Relaxed crystal structures

UFeZn2 (P21/m), relaxed in r2SCAN:
{"group": "P2_1/m", "cell": {"a": 4.433, "b": 6.697, "c": 4.746, "beta": 111.03}, "sites": [["U", "2e", 0.0355, 0.25, 0.1147], ["Fe", "2e", 0.879, 0.25, 0.6621], ["Zn", "4f", 0.3879, 0.0504, 0.7085]]}

FeRh2Cd (P4/mmm), relaxed in r2SCAN:
{"group": "P4/mmm", "cell": {"a": 3.029, "c": 6.458}, "sites": [["Fe", "1a", 0, 0, 0], ["Rh", "2h", 0.5, 0.5, 0.2203], ["Cd", "1b", 0, 0, 0.5]]}

FeAu (P4/mmm), relaxed in r2SCAN:
{"group": "P4/mmm", "cell": {"a": 2.78, "c": 3.899}, "sites": [["Fe", "1a", 0, 0, 0], ["Au", "1d", 0.5, 0.5, 0.5]]}

FeNiPt2 (P4/mmm), relaxed in r2SCAN:
{"group": "P4/mmm", "cell": {"a": 3.855, "c": 3.641}, "sites": [["Fe", "1a", 0, 0, 0], ["Ni", "1c", 0.5, 0.5, 0], ["Pt", "2e", 0, 0.5, 0.5]]}

Fe5Zn3 (Cmmm), relaxed in r2SCAN:
{"group": "Cmmm", "cell": {"a": 7.532, "b": 7.38, "c": 3.553}, "sites": [["Fe", "2a", 0, 0, 0], ["Fe", "4e", 0.25, 0.25, 0], ["Fe", "4h", 0.2465, 0, 0.5], ["Zn", "2b", 0.5, 0, 0], ["Zn", "4j", 0, 0.2467, 0.5]]}

Fe2CoPt4Cu (P4mm), relaxed in r2SCAN:
{"group": "P4mm", "cell": {"a": 2.728, "c": 14.667}, "sites": [["Fe", "1a", 0, 0, 0], ["Fe", "1a", 0, 0, 0.2543], ["Co", "1a", 0, 0, 0.5065], ["Pt", "1b", 0.5, 0.5, 0.1275], ["Pt", "1b", 0.5, 0.5, 0.3813], ["Pt", "1b", 0.5, 0.5, 0.6272], ["Pt", "1b", 0.5, 0.5, 0.8763], ["Cu", "1a", 0, 0, 0.7513]]}

Fe2RhPt4Cu (P4mm), relaxed in r2SCAN:
{"group": "P4mm", "cell": {"a": 2.734, "c": 14.985}, "sites": [["Fe", "1a", 0, 0, 0], ["Fe", "1a", 0, 0, 0.249], ["Rh", "1a", 0, 0, 0.5067], ["Pt", "1b", 0.5, 0.5, 0.1246], ["Pt", "1b", 0.5, 0.5, 0.3722], ["Pt", "1b", 0.5, 0.5, 0.6357], ["Pt", "1b", 0.5, 0.5, 0.8788], ["Cu", "1a", 0, 0, 0.7563]]}
